Relaxed structures from a DFT study of these cases:
- a 2-atom Mo cluster on monolayer 1T-HfS2
- a single Mo adatom on monolayer 1T-HfS2
- a 3-atom Mo cluster on monolayer 1T-HfS2
- a 4-atom Mo cluster on monolayer 1T-HfS2
- a 5-atom Mo cluster on monolayer 1T-HfS2
- a 6-atom Mo cluster on monolayer 1T-HfS2

They can include metastable forms and reference structures, such as a clean host or a free molecule. Learned potentials proposed many of the starting structures, and made any amorphous part.

A slab (Hf16Mo3S32, net moment 2 μB), relaxed in r2SCAN+rVV10:
51
Lattice="14.534 0 0 7.267 12.5868 0 0 0 21.4" pbc="T T F"
S 9.39 11.367 1.598
S 19.679 11.366 1.6
S 3.569 2.124 1.945
S 7.267 2.076 1.895
S 10.965 2.123 1.946
S 5.439 5.282 1.9
S 9.094 5.282 1.9
S 7.266 8.533 1.985
S 12.767 5.277 2.055
S 16.301 5.277 2.055
S 10.949 8.447 2.059
S 18.119 8.447 2.06
S 12.714 11.502 2.061
S 16.355 11.502 2.062
S 14.534 2.044 2.239
S 14.534 8.39 2.152
Hf 7.268 12.149 2.524
Hf 5.481 3.141 3.327
Hf 9.054 3.141 3.328
Hf 7.267 6.297 3.333
Hf 3.515 0.021 3.351
Hf 7.267 0.005 3.437
Hf 11.02 0.021 3.354
Hf 10.877 6.337 3.387
Hf 18.191 6.338 3.387
Hf 1.958 3.244 3.485
Hf 12.576 3.244 3.486
Hf 5.474 9.458 3.471
Hf 9.06 9.457 3.467
Hf 12.708 9.476 3.544
Hf 16.359 9.475 3.545
Hf 14.534 6.31 3.596
Mo 14.533 1.38 4.642
S 5.456 1.098 4.777
S 9.077 1.098 4.779
S 7.267 4.214 4.763
S 5.462 7.275 4.822
S 9.073 7.276 4.822
S 3.757 4.258 4.852
S 10.776 4.259 4.852
S 10.819 10.569 4.946
S 18.248 10.569 4.948
S 14.534 4.085 4.955
S 12.672 7.334 4.95
S 16.396 7.333 4.951
S 14.533 10.542 4.963
Mo 8.51 11.766 5.149
Mo 20.557 11.767 5.152
S 2.326 1.342 5.286
S 12.207 1.343 5.29
S 7.266 9.745 5.493

A slab (Hf16Mo3S32), relaxed in PBEsol:
51
Lattice="14.3895 0 0 7.1948 12.4617 0 0 0 21.1873" pbc="T T F"
S 10.792 2.127 1.844
S 9.037 5.167 1.844
S 12.547 5.167 1.844
S 5.38 5.088 1.9
S 16.204 5.088 1.9
S 17.987 8.308 1.869
S 7.277 8.374 1.9
S 14.307 8.374 1.9
S 16.09 11.461 1.9
S 19.884 11.461 1.9
S 7.136 2.043 2.014
S 14.449 2.043 2.014
S 10.792 8.376 2.014
S 3.597 2.054 2.146
S 9.013 11.434 2.146
S 12.571 11.434 2.147
Hf 10.793 0.028 3.204
Hf 7.219 6.217 3.204
Hf 14.365 6.217 3.204
Hf 9.002 3.121 3.345
Hf 12.582 3.121 3.345
Hf 10.792 6.221 3.345
Hf 17.987 6.24 3.256
Hf 16.196 9.342 3.256
Hf 19.778 9.342 3.257
Hf 7.226 0.021 3.513
Hf 14.358 0.021 3.513
Hf 5.43 3.132 3.513
Hf 16.154 3.132 3.513
Hf 8.996 9.309 3.513
Hf 12.588 9.309 3.513
Hf 3.597 0 3.612
S 9.062 1.079 4.816
S 12.522 1.079 4.816
S 7.264 4.193 4.816
S 10.792 4.154 4.795
S 14.32 4.193 4.816
S 5.638 7.129 4.8
S 15.945 7.129 4.8
S 8.994 7.189 4.816
S 12.59 7.189 4.816
S 17.987 10.665 4.8
S 1.749 1.068 4.996
S 5.446 1.067 4.996
S 3.597 4.335 4.957
S 7.038 10.294 4.957
S 10.792 10.327 4.996
S 14.546 10.294 4.957
Mo 17.986 6.919 6.019
Mo 16.784 9.002 6.019
Mo 19.188 9.001 6.021

A slab (Hf16Mo3S32), relaxed in rev-vdW-DF2:
51
Lattice="14.5171 0 0 7.2586 12.5722 0 0 0 21.3752" pbc="T T F"
S 10.888 2.141 1.873
S 5.427 5.149 1.936
S 16.349 5.149 1.934
S 9.113 5.215 1.873
S 12.662 5.215 1.872
S 7.327 8.441 1.936
S 14.448 8.441 1.934
S 18.147 8.382 1.934
S 16.246 11.555 1.936
S 20.047 11.554 1.936
S 7.205 2.064 2.029
S 14.571 2.064 2.028
S 10.888 8.444 2.028
S 3.63 2.074 2.149
S 9.092 11.535 2.149
S 12.685 11.536 2.149
Hf 10.888 0.029 3.245
Hf 7.284 6.272 3.245
Hf 14.491 6.271 3.241
Hf 18.146 6.293 3.317
Hf 16.337 9.426 3.317
Hf 19.956 9.426 3.321
Hf 9.083 3.148 3.376
Hf 12.693 3.148 3.376
Hf 10.887 6.275 3.375
Hf 7.287 0.022 3.53
Hf 14.489 0.021 3.529
Hf 5.477 3.157 3.53
Hf 16.299 3.156 3.528
Hf 9.078 9.395 3.529
Hf 12.697 9.394 3.528
Hf 3.63 0 3.616
S 10.888 4.191 4.831
S 14.452 4.219 4.849
S 12.694 7.263 4.849
S 9.13 1.091 4.851
S 12.646 1.09 4.851
S 7.324 4.218 4.851
S 5.694 7.189 4.853
S 16.08 7.188 4.851
S 9.082 7.263 4.851
S 18.146 10.766 4.853
S 1.771 1.073 5.013
S 5.488 1.073 5.014
S 3.629 4.34 4.987
S 7.131 10.403 4.988
S 10.888 10.426 5.013
S 14.646 10.402 4.987
Mo 18.144 6.991 6.096
Mo 16.941 9.075 6.096
Mo 19.346 9.074 6.1

A slab (Hf16Mo3S32, net moment 1 μB), relaxed in PBEsol:
51
Lattice="14.3895 0 0 7.1948 12.4617 0 0 0 21.1873" pbc="T T F"
S 19.811 11.438 1.838
S 10.733 2.139 1.919
S 14.404 2.11 1.918
S 12.564 5.195 1.913
S 7.219 8.226 1.919
S 10.781 8.283 1.913
S 14.413 8.321 1.924
S 17.974 8.254 1.946
S 9.029 11.419 1.918
S 16.136 11.439 1.946
S 3.625 2.092 2.008
S 7.17 2.075 2.045
S 5.382 5.171 2.045
S 8.939 5.161 2.017
S 16.227 5.184 1.964
S 12.603 11.461 1.964
Hf 10.801 0.066 3.235
Hf 5.458 9.321 3.235
Hf 0.011 0.007 3.323
Hf 14.372 6.235 3.324
Hf 12.586 9.329 3.324
Hf 12.597 3.136 3.373
Hf 16.175 3.119 3.412
Hf 10.785 6.227 3.408
Hf 9.014 9.341 3.373
Hf 16.229 9.369 3.399
Hf 10.788 12.448 3.412
Hf 7.166 0.007 3.485
Hf 5.389 3.111 3.499
Hf 8.967 3.124 3.482
Hf 3.59 6.203 3.486
Hf 7.189 6.204 3.482
S 1.767 1.02 4.831
S 12.591 1.037 4.767
S 14.359 4.157 4.831
S 12.585 7.266 4.807
S 7.193 10.385 4.767
S 10.78 10.357 4.831
S 18.321 10.578 4.825
S 5.377 1.006 4.932
S 9.047 1.009 4.947
S 3.559 4.153 4.932
S 10.814 4.156 4.865
S 16.053 7.211 4.888
S 5.398 7.33 4.947
S 9.006 7.287 4.865
S 14.271 10.297 4.888
S 7.193 4.153 4.969
Mo 17.782 8.561 5.695
Mo 16.305 11.119 5.696
Mo 17.057 9.848 7.454

A slab (Hf16Mo3S32, net moment 0.4 μB), relaxed in rev-vdW-DF2:
51
Lattice="14.5171 0 0 7.2586 12.5722 0 0 0 21.3752" pbc="T T F"
S 14.527 2.121 1.946
S 9.1 11.52 1.946
S 19.988 11.54 1.868
S 3.649 2.107 2.021
S 10.832 2.151 1.958
S 12.67 5.244 1.952
S 16.352 5.23 1.973
S 7.278 8.305 1.958
S 18.134 8.342 1.972
S 10.877 8.35 1.952
S 14.554 8.403 1.975
S 12.705 11.546 1.973
S 16.292 11.533 1.972
S 7.244 2.104 2.059
S 5.445 5.222 2.059
S 9.026 5.211 2.051
Hf 10.9 0.048 3.276
Hf 5.492 9.416 3.276
Hf 0.011 0.006 3.368
Hf 16.317 3.145 3.439
Hf 12.71 3.152 3.411
Hf 14.489 6.294 3.353
Hf 9.085 9.431 3.411
Hf 12.695 9.401 3.353
Hf 10.882 12.559 3.439
Hf 7.23 0.003 3.455
Hf 5.427 3.133 3.516
Hf 9.053 3.155 3.518
Hf 3.617 6.26 3.456
Hf 7.259 6.262 3.519
Hf 10.882 6.283 3.459
Hf 16.398 9.467 3.477
S 12.708 1.055 4.813
S 7.267 10.478 4.813
S 18.491 10.676 4.85
S 1.791 1.034 4.867
S 5.433 1.014 4.941
S 3.594 4.198 4.941
S 10.907 4.185 4.91
S 14.493 4.195 4.863
S 16.223 7.248 4.927
S 12.698 7.331 4.859
S 9.078 7.353 4.91
S 14.388 10.426 4.927
S 10.88 10.454 4.862
S 9.105 0.998 4.976
S 7.247 4.184 4.992
S 5.417 7.386 4.976
Mo 17.901 8.663 5.819
Mo 16.453 11.171 5.82
Mo 17.144 9.898 7.589

A slab (Hf16Mo4S32), relaxed in r2SCAN+rVV10:
52
Lattice="14.534 0 0 7.267 12.5868 0 0 0 21.4" pbc="T T F"
S 14.535 2.09 1.912
S 7.267 8.366 1.943
S 10.894 8.396 1.911
S 18.174 8.395 1.918
S 9.109 11.553 1.939
S 19.962 11.551 1.943
S 3.693 2.12 2.033
S 10.838 2.122 2.032
S 5.466 5.182 2.035
S 9.073 5.178 2.032
S 12.723 5.249 1.972
S 16.352 5.249 1.976
S 14.538 8.389 1.974
S 12.767 11.578 2.033
S 16.304 11.582 2.035
S 7.269 2.098 2.149
Hf 1.823 3.133 3.344
Hf 12.706 3.13 3.342
Hf 10.879 6.292 3.342
Hf 12.708 9.453 3.343
Hf 3.658 6.293 3.354
Hf 7.266 6.307 3.439
Hf 5.452 9.441 3.366
Hf 9.075 9.443 3.362
Hf 16.362 9.461 3.355
Hf 7.265 12.578 3.362
Hf 10.889 12.58 3.439
Hf 18.18 12.579 3.439
Hf 14.534 6.293 3.452
Hf 7.267 0.006 3.575
Hf 5.454 3.144 3.575
Hf 9.081 3.145 3.579
S 1.802 1.027 4.83
S 12.73 1.029 4.83
S 5.462 7.365 4.837
S 9.073 7.364 4.831
S 7.266 10.488 4.802
S 10.875 10.486 4.829
S 18.192 10.488 4.837
S 14.529 3.808 4.945
S 12.377 7.532 4.947
S 5.406 1.023 4.966
S 9.125 1.022 4.967
S 3.558 4.236 4.975
S 7.265 4.245 4.967
S 10.978 4.24 4.974
S 16.688 7.536 4.963
S 14.531 10.402 4.974
Mo 13.131 5.484 5.789
Mo 15.95 5.469 5.777
Mo 14.528 7.933 5.774
Mo 14.578 6.307 7.558

A slab (Hf16Mo4S32), relaxed in r2SCAN+rVV10:
52
Lattice="14.534 0 0 7.267 12.5868 0 0 0 21.4" pbc="T T F"
S 12.744 11.553 1.929
S 3.59 2.13 1.98
S 7.276 2.109 1.968
S 16.34 5.238 2.039
S 5.438 5.252 1.98
S 9.086 5.261 1.973
S 14.539 8.337 1.98
S 7.26 8.387 1.967
S 10.901 8.365 1.96
S 18.168 8.377 1.98
S 16.365 11.54 1.968
S 20 11.532 1.973
S 9.061 11.552 1.96
S 10.968 2.137 2.095
S 14.505 2.123 2.077
S 12.725 5.207 2.077
Hf 3.652 -0.001 3.343
Hf 12.725 9.456 3.343
Hf 7.273 0.004 3.424
Hf 14.531 0.004 3.427
Hf 5.434 3.157 3.408
Hf 9.069 3.153 3.368
Hf 7.257 6.297 3.414
Hf 10.903 6.289 3.427
Hf 18.151 6.284 3.436
Hf 5.448 9.43 3.414
Hf 9.088 9.443 3.387
Hf 16.351 9.421 3.408
Hf 18.166 12.571 3.368
Hf 16.323 3.143 3.474
Hf 14.517 6.271 3.474
Hf 12.771 3.178 3.667
S 5.454 1.043 4.827
S 7.238 4.196 4.843
S 10.913 10.496 4.8
S 14.531 10.495 4.827
S 18.153 10.464 4.843
S 1.939 0.958 4.922
S 9.079 1.046 4.869
S 3.657 4.195 4.888
S 5.456 7.345 4.861
S 9.075 7.367 4.853
S 16.362 7.363 4.888
S 12.7 7.493 4.922
S 7.284 10.469 4.853
S 12.686 0.78 5.002
S 10.652 4.303 5.002
S 14.683 4.282 5.098
Mo 14.561 2.095 5.851
Mo 12.728 5.269 5.851
Mo 12.043 2.758 6.307
Mo 13.741 3.737 7.482

A slab (Hf16Mo4S32, net moment 1.5 μB), relaxed in r2SCAN+rVV10:
52
Lattice="14.534 0 0 7.267 12.5868 0 0 0 21.4" pbc="T T F"
S 14.534 2.098 1.918
S 7.266 8.365 1.936
S 10.9 8.391 1.917
S 18.168 8.391 1.918
S 9.105 11.551 1.938
S 19.962 11.55 1.936
S 3.695 2.119 2.031
S 10.841 2.119 2.03
S 5.461 5.18 2.03
S 9.072 5.181 2.03
S 12.719 5.246 1.981
S 16.348 5.244 1.984
S 14.532 8.388 1.982
S 12.767 11.58 2.031
S 16.301 11.578 2.031
S 7.267 2.098 2.133
Hf 1.831 3.12 3.354
Hf 12.703 3.123 3.352
Hf 3.663 6.294 3.352
Hf 7.268 6.306 3.434
Hf 10.872 6.294 3.351
Hf 14.533 6.293 3.449
Hf 5.459 9.446 3.362
Hf 9.075 9.445 3.362
Hf 12.701 9.465 3.352
Hf 16.364 9.465 3.352
Hf 7.267 12.576 3.363
Hf 10.889 12.58 3.434
Hf 18.179 12.581 3.434
Hf 7.267 0.011 3.569
Hf 5.459 3.141 3.57
Hf 9.075 3.142 3.569
S 1.804 1.022 4.833
S 12.731 1.024 4.832
S 5.466 7.367 4.831
S 9.069 7.367 4.831
S 7.268 10.489 4.805
S 10.872 10.49 4.832
S 18.196 10.49 4.831
S 5.411 1.026 4.964
S 9.124 1.027 4.963
S 14.535 3.801 4.966
S 3.559 4.239 4.971
S 7.268 4.241 4.964
S 10.977 4.239 4.97
S 12.375 7.541 4.967
S 16.692 7.539 4.962
S 14.535 10.402 4.971
Mo 13.121 5.479 5.779
Mo 15.943 5.481 5.783
Mo 14.534 7.922 5.78
Mo 14.552 6.293 7.55

A slab (Hf16Mo4S32, net moment 2 μB), relaxed in r2SCAN+rVV10:
52
Lattice="14.534 0 0 7.267 12.5868 0 0 0 21.4" pbc="T T F"
S 14.416 8.668 1.447
S 16.64 5.054 1.654
S 7.252 8.333 1.94
S 18.111 8.262 1.906
S 10.854 8.351 1.903
S 9.088 11.562 1.918
S 19.951 11.565 1.881
S 16.273 11.693 1.885
S 14.504 2.137 1.952
S 12.727 11.644 1.971
S 10.827 2.131 2.06
S 3.644 2.179 2.127
S 5.475 5.166 2.098
S 9.08 5.18 2.083
S 7.304 2.148 2.158
S 12.708 5.252 2.169
Hf 14.897 6.493 2.584
Hf 16.312 9.516 3.049
Hf 12.721 9.442 3.182
Hf 19.94 9.473 3.242
Hf 3.605 0.047 3.432
Hf 10.892 0.005 3.386
Hf 16.192 3.288 3.433
Hf 3.587 6.199 3.417
Hf 7.299 6.283 3.422
Hf 10.839 6.363 3.449
Hf 9.075 9.485 3.363
Hf 7.281 12.581 3.367
Hf 12.758 3.024 3.469
Hf 5.478 3.118 3.545
Hf 14.515 12.577 3.486
Hf 9.144 3.152 3.648
Mo 13.411 5.512 4.593
S 14.597 10.312 4.75
S 18.077 10.388 4.67
S 10.91 10.479 4.749
S 1.785 1.01 4.819
S 5.501 7.478 4.85
S 7.215 10.475 4.753
S 12.695 0.894 4.862
S 5.446 0.986 4.95
S 9.112 0.986 4.945
S 9.042 7.419 4.873
S 7.262 4.252 5.01
S 11.039 4.281 4.972
Mo 14.848 7.763 5.035
S 3.565 4.141 5.101
S 12.453 7.675 5.093
S 14.502 3.529 5.419
Mo 15.963 5.453 5.357
Mo 3.981 6.213 6.12
S 16.632 7.406 6.538

A slab (Hf16Mo4S32), relaxed in PBEsol:
52
Lattice="14.3895 0 0 7.1948 12.4617 0 0 0 21.1873" pbc="T T F"
S 3.548 2.114 1.933
S 7.206 2.092 1.924
S 5.384 5.199 1.932
S 8.999 5.207 1.934
S 14.397 8.247 1.933
S 7.188 8.304 1.919
S 10.795 8.276 1.917
S 17.987 8.294 1.932
S 8.967 11.442 1.917
S 12.622 11.441 1.878
S 16.207 11.426 1.924
S 19.801 11.421 1.934
S 10.852 2.112 2.046
S 14.362 2.109 2.032
S 12.605 5.153 2.032
S 16.173 5.183 2.002
Hf 8.977 3.122 3.344
Hf 8.999 9.35 3.346
Hf 12.601 9.37 3.304
Hf 17.984 12.444 3.344
Hf 10.817 12.459 3.304
Hf 7.203 0.005 3.388
Hf 14.387 0.001 3.403
Hf 5.386 3.128 3.373
Hf 16.174 3.107 3.443
Hf 7.186 6.235 3.376
Hf 10.792 6.228 3.403
Hf 14.375 6.223 3.443
Hf 17.971 6.222 3.397
Hf 5.395 9.337 3.376
Hf 16.194 9.331 3.373
Hf 12.627 3.137 3.601
S 5.399 1.034 4.798
S 7.159 4.158 4.822
S 5.402 7.273 4.831
S 8.982 7.298 4.828
S 7.214 10.36 4.828
S 10.806 10.393 4.772
S 14.387 10.39 4.798
S 17.972 10.352 4.822
S 1.935 0.946 4.898
S 8.98 1.031 4.856
S 3.619 4.156 4.861
S 16.201 7.288 4.862
S 12.579 7.433 4.898
S 12.555 0.752 4.986
S 10.526 4.266 4.986
S 14.528 4.234 5.091
Mo 14.413 2.047 5.772
Mo 12.577 5.228 5.772
Mo 11.867 2.698 6.216
Mo 13.58 3.686 7.394

A slab (Hf16Mo4S32), relaxed in rev-vdW-DF2:
52
Lattice="14.5171 0 0 7.2586 12.5722 0 0 0 21.3752" pbc="T T F"
S 7.267 2.107 1.946
S 10.887 8.352 1.947
S 9.047 11.539 1.947
S 12.731 11.541 1.907
S 16.346 11.526 1.946
S 3.586 2.128 1.957
S 5.433 5.245 1.961
S 16.319 5.231 2.023
S 9.079 5.258 1.959
S 14.524 8.328 1.957
S 7.252 8.378 1.953
S 18.147 8.369 1.961
S 19.98 11.52 1.959
S 10.957 2.135 2.072
S 14.488 2.12 2.062
S 12.709 5.201 2.062
Hf 12.71 9.451 3.336
Hf 10.911 12.568 3.336
Hf 0 0.001 3.435
Hf 7.264 0.003 3.423
Hf 9.054 3.146 3.356
Hf 5.432 3.155 3.405
Hf 7.25 6.29 3.413
Hf 10.889 6.285 3.435
Hf 18.132 6.278 3.428
Hf 5.443 9.42 3.413
Hf 9.078 9.432 3.387
Hf 16.337 9.413 3.405
Hf 18.14 12.554 3.356
Hf 16.317 3.131 3.461
Hf 14.499 6.279 3.461
Hf 12.747 3.169 3.652
S 5.447 1.043 4.834
S 10.903 10.486 4.811
S 14.515 10.482 4.834
S 1.949 0.958 4.933
S 9.067 1.044 4.877
S 3.65 4.191 4.892
S 7.228 4.19 4.854
S 5.449 7.337 4.87
S 9.061 7.361 4.869
S 16.342 7.351 4.892
S 12.692 7.495 4.933
S 7.276 10.453 4.869
S 18.13 10.451 4.854
S 12.665 0.759 5.02
S 10.62 4.303 5.02
S 14.665 4.276 5.109
Mo 14.54 2.083 5.837
Mo 12.703 5.264 5.837
Mo 12.001 2.738 6.292
Mo 13.712 3.726 7.48

A slab (Hf16Mo4S32, net moment 1.5 μB), relaxed in PBEsol:
52
Lattice="14.3895 0 0 7.1948 12.4617 0 0 0 21.1873" pbc="T T F"
S 14.391 2.078 1.875
S 12.591 5.193 1.915
S 16.192 5.19 1.919
S 7.194 8.276 1.899
S 10.793 8.308 1.873
S 14.389 8.31 1.917
S 17.985 8.306 1.877
S 9.021 11.44 1.899
S 19.758 11.439 1.899
S 3.672 2.095 1.992
S 10.718 2.096 1.992
S 5.417 5.118 1.993
S 8.972 5.118 1.991
S 12.644 11.479 1.991
S 16.135 11.478 1.993
S 7.194 2.077 2.103
Hf 1.826 3.084 3.309
Hf 12.564 3.087 3.305
Hf 3.638 6.223 3.31
Hf 10.752 6.222 3.303
Hf 5.405 9.352 3.331
Hf 8.983 9.352 3.329
Hf 12.578 9.386 3.305
Hf 16.2 9.384 3.308
Hf 7.194 12.45 3.33
Hf 7.194 6.244 3.413
Hf 14.391 6.231 3.359
Hf 10.78 12.456 3.413
Hf 17.999 12.454 3.413
Hf 7.194 0.019 3.555
Hf 5.411 3.106 3.556
Hf 8.976 3.106 3.555
S 1.779 1.02 4.812
S 12.61 1.023 4.811
S 5.402 7.295 4.813
S 8.99 7.294 4.809
S 7.195 10.385 4.784
S 10.768 10.375 4.81
S 18.011 10.377 4.812
S 14.388 3.758 4.918
S 10.875 4.202 4.947
S 12.246 7.468 4.917
S 16.529 7.467 4.918
S 14.389 10.291 4.949
S 5.351 1.012 4.957
S 9.039 1.013 4.956
S 3.518 4.199 4.951
S 7.196 4.206 4.957
Mo 12.981 5.419 5.714
Mo 15.797 5.417 5.715
Mo 14.387 7.857 5.714
Mo 14.412 6.23 7.46

A slab (Hf16Mo4S32, net moment 1.5 μB), relaxed in rev-vdW-DF2:
52
Lattice="14.5171 0 0 7.2586 12.5722 0 0 0 21.3752" pbc="T T F"
S 14.518 2.096 1.903
S 7.258 8.355 1.926
S 10.888 8.382 1.901
S 18.145 8.38 1.905
S 9.096 11.538 1.926
S 19.938 11.537 1.926
S 3.698 2.114 2.013
S 10.82 2.115 2.014
S 5.462 5.17 2.014
S 9.055 5.17 2.012
S 12.705 5.24 1.95
S 16.334 5.237 1.955
S 14.517 8.381 1.952
S 12.752 11.575 2.012
S 16.281 11.574 2.015
S 7.259 2.095 2.117
Hf 1.84 3.112 3.34
Hf 12.677 3.114 3.336
Hf 3.669 6.279 3.341
Hf 10.849 6.279 3.334
Hf 12.688 9.467 3.336
Hf 16.344 9.466 3.339
Hf 7.258 6.301 3.438
Hf 14.518 6.286 3.407
Hf 5.453 9.435 3.367
Hf 9.063 9.435 3.365
Hf 7.258 12.561 3.366
Hf 10.875 12.565 3.437
Hf 18.16 12.564 3.438
Hf 7.258 0.018 3.573
Hf 5.459 3.134 3.574
Hf 9.056 3.134 3.574
S 1.8 1.026 4.847
S 12.716 1.029 4.846
S 5.456 7.357 4.848
S 9.064 7.356 4.844
S 7.259 10.477 4.823
S 10.863 10.474 4.845
S 18.172 10.475 4.847
S 5.402 1.023 4.981
S 9.115 1.024 4.98
S 14.516 3.778 4.97
S 3.553 4.234 4.978
S 7.259 4.239 4.981
S 10.969 4.238 4.975
S 12.343 7.541 4.97
S 16.687 7.539 4.97
S 14.516 10.386 4.977
Mo 13.105 5.473 5.769
Mo 15.928 5.469 5.77
Mo 14.514 7.916 5.77
Mo 14.542 6.286 7.528

A slab (Hf16Mo5S32), relaxed in r2SCAN+rVV10:
53
Lattice="14.534 0 0 7.267 12.5868 0 0 0 21.4" pbc="T T F"
S 16.391 5.268 1.906
S 12.759 11.562 1.906
S 7.255 2.117 2.012
S 3.629 2.154 1.962
S 9.079 5.237 2.008
S 5.452 5.274 2.003
S 7.255 8.384 1.998
S 10.901 8.366 1.953
S 14.58 8.359 1.962
S 18.194 8.378 2.002
S 16.362 11.518 2.012
S 19.975 11.537 2.008
S 9.062 11.551 1.953
S 10.903 2.099 2.091
S 14.509 2.114 2.056
S 12.718 5.214 2.056
Hf 3.672 0.005 3.305
Hf 12.741 9.471 3.305
Hf 14.533 0.017 3.395
Hf 9.037 3.145 3.423
Hf 5.403 3.188 3.44
Hf 16.368 3.246 3.401
Hf 7.254 6.295 3.449
Hf 10.914 6.284 3.395
Hf 14.629 6.259 3.401
Hf 5.445 9.428 3.449
Hf 9.084 9.44 3.402
Hf 16.363 9.378 3.44
Hf 18.142 12.547 3.424
Hf 7.278 0.006 3.454
Hf 18.161 6.29 3.487
Hf 12.694 3.133 3.595
S 5.431 1.024 4.833
S 10.936 10.51 4.776
S 14.504 10.485 4.833
S 1.916 0.992 4.859
S 9.067 1.039 4.909
S 7.242 4.206 4.885
S 14.494 4.172 4.894
S 5.446 7.34 4.918
S 9.096 7.37 4.857
S 12.718 7.457 4.859
S 7.297 10.485 4.857
S 18.163 10.462 4.885
S 12.689 0.831 5.024
S 3.694 4.17 4.958
S 10.697 4.28 5.024
S 16.358 7.408 4.958
Mo 16.201 5.158 5.732
Mo 14.604 2.167 5.92
Mo 12.813 5.27 5.92
Mo 12.207 2.852 6.387
Mo 14.097 3.944 7.459

A slab (Hf16Mo5S32), relaxed in r2SCAN+rVV10:
53
Lattice="14.534 0 0 7.267 12.5868 0 0 0 21.4" pbc="T T F"
S 14.537 2.078 1.936
S 9.065 5.239 1.918
S 12.702 5.256 1.937
S 16.391 5.267 1.88
S 19.97 11.524 1.917
S 3.647 2.034 2.027
S 10.925 2.112 1.984
S 5.455 5.213 1.952
S 7.287 8.402 1.95
S 14.485 8.435 2.027
S 18.143 8.411 1.952
S 10.967 8.451 2.029
S 9.17 11.566 2.029
S 7.261 2.023 2.076
S 16.283 11.57 2.076
S 12.738 11.55 2.196
Hf 16.308 3.172 3.322
Hf 14.535 6.244 3.321
Hf 10.894 6.299 3.303
Hf 7.269 12.579 3.303
Hf 10.912 0.005 3.36
Hf 5.429 3.168 3.446
Hf 9.093 3.154 3.361
Hf 7.254 6.295 3.385
Hf 18.156 6.286 3.362
Hf 5.445 9.428 3.385
Hf 9.071 9.433 3.435
Hf 16.358 9.411 3.446
Hf 12.768 3.175 3.467
Hf 3.635 0.02 3.58
Hf 7.291 0.014 3.627
Hf 12.735 9.432 3.58
S 3.616 4.215 4.83
S 7.25 4.218 4.837
S 5.443 7.338 4.812
S 9.07 7.343 4.819
S 16.359 7.318 4.83
S 7.261 10.477 4.819
S 18.179 10.464 4.837
S 12.748 0.647 4.937
S 14.789 4.343 4.851
S 10.566 4.424 4.939
S 1.691 1.114 4.971
S 5.439 1.102 4.99
S 9.218 1.126 5.014
S 12.711 7.2 4.971
S 10.864 10.468 4.961
S 14.574 10.452 4.99
Mo 11.425 2.401 5.812
Mo 14.157 2.372 5.919
Mo 12.765 4.78 5.919
Mo 14.068 3.925 7.817
Mo 12.167 2.829 7.961

A slab (Hf16Mo5S32), relaxed in r2SCAN+rVV10:
53
Lattice="14.534 0 0 7.267 12.5868 0 0 0 21.4" pbc="T T F"
S 8.895 11.407 1.621
S 14.507 2.164 1.843
S 3.71 2.333 1.811
S 10.889 8.391 1.806
S 10.905 2.123 1.895
S 12.763 5.299 1.946
S 14.694 8.312 1.896
S 19.961 11.423 1.858
S 16.413 11.475 1.924
S 7.293 2.103 1.973
S 9.084 5.279 1.969
S 16.443 5.297 2.014
S 18.225 8.297 2.079
S 7.334 8.37 2.074
S 12.656 11.665 2.141
S 5.481 5.218 2.15
Hf 3.182 0.201 2.943
Hf 12.778 9.322 3.069
Hf 7.261 12.559 3.164
Hf 10.974 0.002 3.308
Hf 16.335 3.143 3.317
Hf 12.727 3.16 3.326
Hf 10.91 6.338 3.335
Hf 7.441 0.017 3.358
Hf 9.136 3.171 3.399
Hf 14.611 6.248 3.411
Hf 5.537 9.424 3.432
Hf 9.28 9.603 3.436
Hf 5.477 3.032 3.485
Hf 7.312 6.31 3.49
Hf 16.388 9.444 3.461
Hf 3.697 6.295 3.562
S 12.741 1.044 4.72
Mo 12.178 11.628 4.715
S 9.231 1.056 4.806
S 1.485 1.167 4.823
S 14.504 4.204 4.819
S 10.95 4.253 4.799
S 12.706 7.484 4.845
S 14.499 10.453 4.77
S 18.206 10.522 4.826
S 7.282 10.577 4.824
S 7.349 4.184 4.875
S 16.355 7.324 4.92
S 9.184 7.396 4.895
S 3.618 3.891 5.007
S 5.495 7.346 4.965
S 6.087 1.19 5.266
Mo 3.718 1.11 5.543
Mo 9.471 11.583 5.53
Mo 10.974 9.078 5.68
Mo 11.542 10.965 6.934
S 9.434 9.98 7.325

A slab (Hf16Mo5S32), relaxed in PBEsol:
53
Lattice="14.3895 0 0 7.1948 12.4617 0 0 0 21.1873" pbc="T T F"
S 12.641 11.452 1.843
S 3.594 2.143 1.911
S 16.229 5.215 1.878
S 10.79 8.271 1.905
S 14.446 8.272 1.911
S 8.961 11.44 1.905
S 7.184 2.104 1.966
S 10.79 2.075 2.047
S 14.364 2.097 2.013
S 5.394 5.221 1.967
S 8.986 5.184 1.972
S 12.596 5.16 2.013
S 7.176 8.297 1.957
S 18.011 8.292 1.967
S 16.206 11.401 1.966
S 19.775 11.421 1.972
Hf 3.637 0.002 3.247
Hf 12.612 9.379 3.247
Hf 7.206 0.006 3.411
Hf 14.384 0.019 3.378
Hf 8.943 3.114 3.399
Hf 5.352 3.151 3.411
Hf 16.213 3.206 3.367
Hf 7.184 6.231 3.421
Hf 10.805 6.217 3.378
Hf 14.48 6.207 3.367
Hf 5.391 9.338 3.421
Hf 8.995 9.347 3.354
Hf 16.197 9.291 3.411
Hf 17.961 12.419 3.4
Hf 12.557 3.096 3.538
Hf 3.598 6.231 3.459
S 10.833 10.409 4.734
S 1.922 0.976 4.828
S 5.374 1.007 4.8
S 9.007 7.303 4.833
S 12.598 7.407 4.827
S 7.231 10.379 4.834
S 14.351 10.381 4.8
S 8.966 1.023 4.888
S 3.659 4.125 4.941
S 14.354 4.133 4.859
S 7.168 4.165 4.868
S 5.391 7.266 4.9
S 16.194 7.337 4.941
S 17.983 10.356 4.869
S 12.559 0.812 5.009
S 10.58 4.239 5.009
Mo 16.055 5.115 5.711
Mo 14.465 2.112 5.843
Mo 12.659 5.24 5.843
Mo 12.061 2.809 6.319
Mo 13.947 3.899 7.382
